Relaxed point defects in BaLa2O4 (Fd-3m)

Each is one defect in a periodic cell, named by the atoms that it adds and removes. Nearby atoms may have rearranged, and its site needn't be the most stable one. Unless it was free, the lattice is the bulk crystal's, which may come from another functional.

O in place of one Ba atom (Ba7La16O33, charge -4), loosely relaxed in r2SCAN:
56
Lattice="0 0 10.494 0 -10.494 0 10.494 0 0" pbc="T T T"
O 0.217 -2.862 0.036
O 7.647 -10.367 0.117
O 5.407 -8.126 0.08
O 2.452 -5.114 0.169
Ba 6.561 -4.014 1.25
O 10.426 -4.967 2.152
O 7.605 -8.135 2.348
O 5.409 -10.402 2.356
O 2.412 -2.856 2.408
La 10.464 -2.624 2.477
La 5.148 -7.941 2.551
La 7.883 -0.021 2.565
O 5.068 -5.493 2.736
La 2.466 -5.32 2.749
O 8.006 -2.474 2.739
O 10.165 -0.317 2.807
O 2.921 -7.608 2.886
Ba 9.283 -6.631 3.859
Ba 3.911 -1.348 3.881
O 1.089 -5.986 4.473
O 10.32 -2.506 4.931
O 5.091 -7.76 4.988
O 8.042 -0.252 5.005
La 5.448 -5.362 5.133
La 0.059 -0.078 5.124
La 2.463 -7.727 5.176
La 7.924 -2.649 5.19
O 3.314 -5.25 5.346
O 2.456 -10.331 5.378
O 7.877 -5.053 5.436
O 5.538 -2.809 5.364
O 10.465 -8.323 5.517
Ba 1.285 -4.11 6.376
Ba 6.56 -9.244 6.478
O 0.213 -10.452 7.627
O 2.413 -8.09 7.639
O 7.712 -2.851 7.64
O 5.554 -5.12 7.69
La 7.931 -5.302 7.836
La 5.229 -2.722 7.767
La 2.63 -0.045 7.81
La 10.468 -8.017 7.869
O 8.014 -7.754 8.009
O 10.33 -5.562 7.973
O 2.841 -2.51 7.984
O 5.085 -0.267 7.97
Ba 3.909 -6.599 9.126
Ba 9.202 -1.33 9.159
O 2.926 -0.376 10.118
O 10.165 -7.679 10.171
O 8.038 -5.48 10.232
O 5.086 -2.521 10.225
La 0.053 -5.363 10.406
La 2.631 -2.679 10.442
La 5.205 -0.059 10.426
La 7.88 -7.917 10.464

O in place of one Ba atom (Ba7La16O33, charge -3, atomic moments summing to 0.9 μB), loosely relaxed in r2SCAN:
56
Lattice="0 0 10.494 0 -10.494 0 10.494 0 0" pbc="T T T"
O 7.674 -10.357 0.134
O 5.43 -8.108 0.113
O 2.459 -5.104 0.145
O 0.214 -2.863 0.061
Ba 6.561 -4.012 1.249
O 0.035 -5.038 2.179
O 5.432 -10.374 2.378
O 7.648 -8.101 2.392
O 2.419 -2.876 2.392
La 10.468 -2.655 2.508
La 5.177 -7.929 2.561
La 2.52 -5.327 2.647
La 7.898 -0.022 2.569
O 8.014 -2.486 2.744
O 5.06 -5.479 2.752
O 10.184 -0.355 2.829
O 2.916 -7.617 2.873
Ba 9.32 -6.629 3.86
Ba 3.911 -1.352 3.861
O 1.183 -5.852 4.614
O 5.062 -7.74 5.008
O 10.282 -2.53 4.968
O 8.033 -0.275 5.012
La 0.037 -0.103 5.145
La 2.513 -7.837 5.161
O 3.13 -5.322 5.191
La 5.376 -5.34 5.152
La 7.893 -2.67 5.179
O 2.455 -10.347 5.38
O 7.755 -5.12 5.369
O 5.485 -2.852 5.368
O 0.041 -8.306 5.451
Ba 6.561 -9.238 6.478
Ba 1.26 -3.999 6.491
O 0.212 -10.433 7.626
O 2.419 -8.103 7.61
O 5.487 -5.123 7.638
O 7.708 -2.869 7.62
La 10.469 -7.99 7.837
La 7.893 -5.31 7.819
La 5.252 -2.699 7.794
La 2.636 -0.048 7.829
O 8.016 -7.745 8.005
O 10.284 -5.527 7.956
O 2.863 -2.499 7.991
O 5.097 -0.26 7.981
Ba 3.908 -6.626 9.132
Ba 9.198 -1.335 9.157
O 10.181 -7.659 10.135
O 2.947 -0.359 10.129
O 8.035 -5.478 10.214
O 5.096 -2.507 10.232
La 0.04 -5.343 10.387
La 2.635 -2.656 10.441
La 5.233 -0.045 10.442
La 7.895 -7.921 10.472

O in place of one La atom (Ba8La15O33, charge +2, atomic moments summing to 0.9 μB), loosely relaxed in r2SCAN:
56
Lattice="0 0 10.494 0 -10.494 0 10.494 0 0" pbc="T T T"
La 10.475 -5.331 0.028
La 5.157 -0.017 0.028
O 7.609 -10.4 0.193
O 5.436 -8.13 0.192
O 2.354 -5.067 0.202
O 0.096 -2.892 0.201
Ba 6.531 -3.943 0.975
Ba 1.294 -9.197 1.369
O 4.94 -5.554 2.086
O 7.669 -8.121 2.381
O 2.379 -2.837 2.394
O 5.381 -10.223 2.486
La 5.296 -7.782 2.495
La 2.711 -5.2 2.501
O 0.262 -5.11 2.492
La 10.433 -2.674 2.611
La 7.818 -0.062 2.601
O 7.996 -2.495 2.807
O 10.251 -0.24 2.803
O 2.874 -7.623 2.906
Ba 9.176 -6.615 3.873
Ba 3.881 -1.315 3.873
O 10.272 -2.408 5.062
O 8.08 -0.207 5.052
La 2.5 -7.997 5.22
La 7.81 -2.654 5.243
La 10.436 -0.052 5.22
O 5.077 -7.034 5.263
O 4.805 -5.688 5.321
O 3.463 -5.408 5.265
O 2.449 -10.258 5.391
O 0.237 -8.032 5.395
O 8.287 -4.998 5.642
O 5.507 -2.179 5.651
Ba 6.529 -9.378 6.576
Ba 1.125 -3.961 6.576
O 0.169 -10.309 7.638
O 2.426 -8.062 7.591
O 7.648 -2.859 7.647
La 7.827 -5.307 7.849
La 5.171 -2.678 7.843
La 10.459 -7.906 7.868
La 2.572 -0.029 7.863
O 8.023 -7.82 8.009
O 2.657 -2.461 8.018
O 10.288 -5.469 8.138
O 5.013 -0.213 8.133
O 5.619 -4.842 8.526
Ba 9.155 -1.349 9.158
Ba 3.9 -6.586 9.274
O 8.118 -5.569 10.231
O 4.922 -2.36 10.244
O 10.295 -7.776 10.278
O 2.707 -0.198 10.272
La 7.883 -8.013 10.429
La 2.493 -2.615 10.446
